Relaxed surfaces of AlP (P42/mnm)

Miller indices refer to the conventional cell with roughly a = 6.7 Å, c = 3.9 Å. A slab's termination, or an adsorbate's site, needn't be the most stable one. Unless it was free, the lattice is the bulk crystal's, which may come from another functional.

A (100) slab (12 Al and 12 P atoms), relaxed in r2SCAN+rVV10 with the first 8 atoms held:
24
Lattice="3.8948 0 0 0 6.6281 0 0 0 31.5226" pbc="T T F"
Al 0 4.455 13.588
P 0 2.072 13.689
P 1.947 5.386 14.519
Al 1.947 1.141 14.62
Al 1.947 5.487 16.902
P 1.947 1.242 17.003
P 0 4.556 17.833
Al 0 2.173 17.934
P 0 1.97 6.918
Al 0 4.123 7.578
P 1.947 5.372 7.87
Al 1.947 1.203 7.971
Al 1.947 5.516 10.282
P 1.947 1.247 10.381
P 0 4.549 11.192
Al 0 2.156 11.311
Al 0 4.472 20.212
P 0 2.079 20.33
P 1.947 5.381 21.142
Al 1.947 1.113 21.241
Al 1.947 5.425 23.551
P 1.947 1.257 23.652
Al 0 2.506 23.945
P 0 4.658 24.605
